Relaxed point defects in As2O5 (P41212)

Each is one defect in a periodic cell, named by the atoms that it adds and removes. Nearby atoms may have rearranged, and its site needn't be the most stable one. Unless it was free, the lattice is the bulk crystal's, which may come from another functional.

As in place of one O atom (As25O59, charge +4, atomic moments summing to 0.9 μB), loosely relaxed in r2SCAN:
84
Lattice="0 8.6094 4.6336 -8.6094 0 4.6336 8.6094 0 9.2672" pbc="T T T"
O -2.152 0.355 1.643
O 1.37 2.067 3.461
O -0.461 0.521 3.571
O -2.002 4.803 4.13
O -2.799 1.999 4.602
As 0.9 0.71 4.735
As -4.644 1.919 4.822
O -4.678 3.747 4.758
O -0.069 2.066 5.482
O 2.327 1.266 5.729
O 0.43 8.209 5.815
As -1.678 1.769 5.883
As -5.183 5.19 5.873
O -1.452 6.47 5.996
O -2.112 0.173 6.214
O 2.112 4 6.579
O -6.426 4.15 6.742
O 2.782 6.573 6.832
O -1.857 3.095 6.921
O -5.696 6.637 6.855
As 2.461 2.366 7.015
O -3.791 4.872 6.993
As -0.931 7.857 7.063
O -4.467 2.319 7.216
O 4.135 2.165 7.261
O 0.078 6.535 7.804
As -5.907 3.022 7.91
O -0.45 0.499 8.025
As -3.205 3.491 7.988
As 5.132 3.446 8.07
As -6.848 6.71 8.101
As 1.731 6.676 8.16
O -2.372 7.404 8.153
O 1.421 2.205 8.316
O -6.539 8.34 8.59
O 2.123 8.285 8.551
O -2.194 4.564 8.955
O -2.877 2.086 9.064
O 5.657 2.043 9.163
O -4.876 3.714 9.167
As 0.814 0.739 9.26
O 3.806 3.73 9.278
O 1.87 5.416 9.272
O -6.679 5.511 9.299
As -2.55 6.21 9.33
O 4.295 6.373 9.417
O -4.253 6.323 9.561
O -0.177 2.04 10.099
As 3.323 5.107 10.312
As -1.848 1.867 10.405
As 6.816 1.932 10.364
O 2.195 1.08 10.468
As -5.312 5.177 10.507
O 0.443 7.996 10.457
O -1.475 6.287 10.624
O -2.203 0.219 10.682
O 2.228 3.955 11.279
O 4.773 5.015 11.415
O 2.777 6.482 11.388
O 6.89 3.22 11.477
O -3.925 4.742 11.499
As 2.415 2.297 11.585
O -2.049 3.013 11.626
As -0.873 7.676 11.657
O 4.016 1.951 12.189
As 5.498 3.831 12.429
O -0.477 0.569 12.481
O 0.127 6.405 12.479
O -2.313 7.355 12.744
O 6.289 7.534 12.747
As 1.8 6.644 12.755
O 1.608 2.145 13.114
O 2.091 8.292 13.107
O -2.271 4.549 13.488
As 0.641 0.728 13.752
As -2.616 6.175 13.891
As 6.135 6.365 13.938
O 2.056 5.477 13.97
O 4.439 6.354 14.184
O -0.15 2.088 14.592
O 0.331 7.967 14.93
O -1.609 6.284 15.258
As -0.978 7.738 16.113
O 0.097 6.542 17.046
